Relaxed crystal structures

Sc5Si3C (P63/mcm), relaxed in r2SCAN+rVV10:
{"group": "P6_3/mcm", "cell": {"a": 7.9, "c": 5.851}, "sites": [["Sc", "4d", "1/3", "2/3", 0], ["Sc", "6g", 0.2211, 0, 0.25], ["Si", "6g", 0.5898, 0, 0.25], ["C", "2b", 0, 0, 0]]}

Sc2Ti5B8C3 (P-3m1), relaxed in r2SCAN+rVV10:
{"group": "P-3m1", "cell": {"a": 3.071, "c": 20.964}, "sites": [["Ti", "1a", 0, 0, 0], ["B", "2d", "1/3", "2/3", 0.0761], ["B", "2d", "1/3", "2/3", 0.9237], ["Sc", "2c", 0, 0, 0.1616], ["B", "2d", "1/3", "2/3", 0.2469], ["B", "2d", "1/3", "2/3", 0.7552], ["Ti", "2c", 0, 0, 0.3262], ["C", "2d", "1/3", "2/3", 0.619], ["Ti", "2d", "1/3", "2/3", 0.4419], ["C", "1b", 0, 0, 0.5]]}

MgHf6B8C3 (P-3m1), relaxed in r2SCAN+rVV10:
{"group": "P-3m1", "cell": {"a": 3.189, "c": 21.949}, "sites": [["Mg", "1a", 0, 0, 0], ["C", "2d", "1/3", "2/3", 0.9336], ["Hf", "2d", "1/3", "2/3", 0.1159], ["B", "2c", 0, 0, 0.2027], ["B", "2d", "1/3", "2/3", 0.7954], ["Hf", "2d", "1/3", "2/3", 0.2815], ["B", "2c", 0, 0, 0.3582], ["B", "2d", "1/3", "2/3", 0.6395], ["Hf", "2d", "1/3", "2/3", 0.4407], ["C", "1b", 0, 0, 0.5]]}

Hf3B4C (R-3m), relaxed in r2SCAN+rVV10:
{"group": "R-3m", "cell": {"a": 3.171, "c": 28.899}, "sites": [["Hf", "3a", 0, 0, 0], ["Hf", "6c", 0, 0, 0.1214], ["B", "6c", 0, 0, 0.392], ["B", "6c", 0, 0, 0.2728], ["C", "3b", 0, 0, 0.5]]}

Sc5W2AlB8C2 (P-6m2), relaxed in r2SCAN+rVV10:
{"group": "P-6m2", "cell": {"a": 3.106, "c": 23.451}, "sites": [["Sc", "1a", 0, 0, 0], ["B", "2h", "1/3", "2/3", 0.0753], ["B", "2i", "2/3", "1/3", 0.0753], ["Sc", "2g", 0, 0, 0.1508], ["B", "2h", "1/3", "2/3", 0.2253], ["B", "2i", "2/3", "1/3", 0.2258], ["Sc", "2g", 0, 0, 0.3023], ["C", "2h", "1/3", "2/3", 0.3616], ["W", "2i", "2/3", "1/3", 0.4103], ["Al", "1b", 0, 0, 0.5]]}

Sc3Ti2Ta2AlB8C2 (P-6m2), relaxed in r2SCAN+rVV10:
{"group": "P-6m2", "cell": {"a": 3.093, "c": 23.203}, "sites": [["Sc", "1a", 0, 0, 0], ["B", "2h", "1/3", "2/3", 0.0762], ["B", "2i", "2/3", "1/3", 0.0762], ["Sc", "2g", 0, 0, 0.1526], ["B", "2h", "1/3", "2/3", 0.228], ["B", "2i", "2/3", "1/3", 0.2296], ["Ti", "2g", 0, 0, 0.2998], ["C", "2h", "1/3", "2/3", 0.3525], ["Ta", "2i", "2/3", "1/3", 0.4045], ["Al", "1b", 0, 0, 0.5]]}

Sc5Ti3Mo2B14C3 (P3m1), relaxed in r2SCAN:
{"group": "P3m1", "cell": {"a": 3.086, "c": 31.675}, "sites": [["C", "1a", 0, 0, 0], ["Mo", "1b", "1/3", "2/3", 0.0418], ["C", "1c", "2/3", "1/3", 0.0795], ["Sc", "1a", 0, 0, 0.1221], ["B", "1b", "1/3", "2/3", 0.1799], ["B", "1c", "2/3", "1/3", 0.18], ["Sc", "1a", 0, 0, 0.2353], ["B", "1b", "1/3", "2/3", 0.2921], ["B", "1c", "2/3", "1/3", 0.2921], ["Ti", "1a", 0, 0, 0.3426], ["B", "1b", "1/3", "2/3", 0.393], ["B", "1c", "2/3", "1/3", 0.393], ["Sc", "1a", 0, 0, 0.4495], ["B", "1b", "1/3", "2/3", 0.5059], ["B", "1c", "2/3", "1/3", 0.5058], ["Ti", "1a", 0, 0, 0.5566], ["B", "1b", "1/3", "2/3", 0.6069], ["B", "1c", "2/3", "1/3", 0.6069], ["Ti", "1a", 0, 0, 0.6571], ["B", "1b", "1/3", "2/3", 0.708], ["B", "1c", "2/3", "1/3", 0.7079], ["Sc", "1a", 0, 0, 0.7647], ["B", "1b", "1/3", "2/3", 0.8199], ["B", "1c", "2/3", "1/3", 0.82], ["Sc", "1a", 0, 0, 0.878], ["C", "1b", "1/3", "2/3", 0.9205], ["Mo", "1c", "2/3", "1/3", 0.9582]]}

Sc2Ti5B8C3 (P3m1), relaxed in r2SCAN:
{"group": "P3m1", "cell": {"a": 3.077, "c": 21.033}, "sites": [["B", "1b", "1/3", "2/3", 0.0004], ["B", "1c", "2/3", "1/3", 0], ["Sc", "1a", 0, 0, 0.0875], ["C", "1c", "2/3", "1/3", 0.1535], ["Ti", "1b", "1/3", "2/3", 0.2073], ["B", "1a", 0, 0, 0.2877], ["B", "1c", "2/3", "1/3", 0.29], ["Ti", "1b", "1/3", "2/3", 0.3652], ["B", "1a", 0, 0, 0.4405], ["B", "1c", "2/3", "1/3", 0.4416], ["Ti", "1b", "1/3", "2/3", 0.5171], ["B", "1a", 0, 0, 0.5919], ["B", "1c", "2/3", "1/3", 0.5945], ["Ti", "1b", "1/3", "2/3", 0.6742], ["C", "1a", 0, 0, 0.7288], ["Ti", "1c", "2/3", "1/3", 0.7904], ["C", "1b", "1/3", "2/3", 0.8474], ["Sc", "1a", 0, 0, 0.9111]]}

Ti7BeB8C2 (P-3m1), relaxed in r2SCAN:
{"group": "P-3m1", "cell": {"a": 3.033, "c": 21.473}, "sites": [["Ti", "1a", 0, 0, 0], ["B", "2d", "1/3", "2/3", 0.0752], ["B", "2d", "1/3", "2/3", 0.9252], ["Ti", "2c", 0, 0, 0.15], ["B", "2d", "1/3", "2/3", 0.2258], ["B", "2d", "1/3", "2/3", 0.7758], ["Ti", "2c", 0, 0, 0.302], ["C", "2d", "1/3", "2/3", 0.6397], ["Ti", "2d", "1/3", "2/3", 0.4132], ["Be", "1b", 0, 0, 0.5]]}

Sc5Ti6B10C6 (P-3m1), relaxed in r2SCAN+rVV10:
{"group": "P-3m1", "cell": {"a": 3.105, "c": 32.516}, "sites": [["B", "2d", "1/3", "2/3", 0.0001], ["Sc", "2c", 0, 0, 0.0573], ["C", "2d", "1/3", "2/3", 0.902], ["Ti", "2d", "1/3", "2/3", 0.1353], ["C", "2c", 0, 0, 0.174], ["Ti", "2d", "1/3", "2/3", 0.7893], ["C", "2d", "1/3", "2/3", 0.2503], ["Ti", "2c", 0, 0, 0.2854], ["B", "2d", "1/3", "2/3", 0.3378], ["B", "2d", "1/3", "2/3", 0.6635], ["Sc", "2c", 0, 0, 0.3912], ["B", "2d", "1/3", "2/3", 0.4457], ["B", "2d", "1/3", "2/3", 0.5542], ["Sc", "1b", 0, 0, 0.5]]}

Sc5Hf6B10C6 (P-3m1), relaxed in r2SCAN+rVV10:
{"group": "P-3m1", "cell": {"a": 3.208, "c": 33.72}, "sites": [["B", "2d", "1/3", "2/3", 0.0001], ["Sc", "2c", 0, 0, 0.0548], ["C", "2d", "1/3", "2/3", 0.9066], ["Hf", "2d", "1/3", "2/3", 0.1328], ["C", "2c", 0, 0, 0.1733], ["Hf", "2d", "1/3", "2/3", 0.7876], ["C", "2d", "1/3", "2/3", 0.2536], ["Hf", "2c", 0, 0, 0.2912], ["B", "2d", "1/3", "2/3", 0.3456], ["B", "2d", "1/3", "2/3", 0.6562], ["Sc", "2c", 0, 0, 0.3962], ["B", "2d", "1/3", "2/3", 0.4481], ["B", "2d", "1/3", "2/3", 0.5518], ["Sc", "1b", 0, 0, 0.5]]}

Sc5Ti6B10C6 (P3m1), relaxed in r2SCAN+rVV10:
{"group": "P3m1", "cell": {"a": 3.105, "c": 32.468}, "sites": [["Ti", "1a", 0, 0, 0], ["B", "1b", "1/3", "2/3", 0.0526], ["B", "1c", "2/3", "1/3", 0.0512], ["Sc", "1a", 0, 0, 0.106], ["B", "1b", "1/3", "2/3", 0.1605], ["B", "1c", "2/3", "1/3", 0.1606], ["Sc", "1a", 0, 0, 0.2148], ["B", "1b", "1/3", "2/3", 0.2692], ["B", "1c", "2/3", "1/3", 0.2692], ["Sc", "1a", 0, 0, 0.3235], ["B", "1b", "1/3", "2/3", 0.3778], ["B", "1c", "2/3", "1/3", 0.3778], ["Sc", "1a", 0, 0, 0.4326], ["B", "1b", "1/3", "2/3", 0.486], ["B", "1c", "2/3", "1/3", 0.4859], ["Sc", "1a", 0, 0, 0.5438], ["C", "1c", "2/3", "1/3", 0.5843], ["Ti", "1b", "1/3", "2/3", 0.6221], ["C", "1a", 0, 0, 0.6602], ["Ti", "1c", "2/3", "1/3", 0.6984], ["C", "1b", "1/3", "2/3", 0.7362], ["Ti", "1a", 0, 0, 0.7745], ["C", "1c", "2/3", "1/3", 0.8123], ["Ti", "1b", "1/3", "2/3", 0.8502], ["C", "1a", 0, 0, 0.8884], ["Ti", "1c", "2/3", "1/3", 0.9255], ["C", "1b", "1/3", "2/3", 0.9649]]}
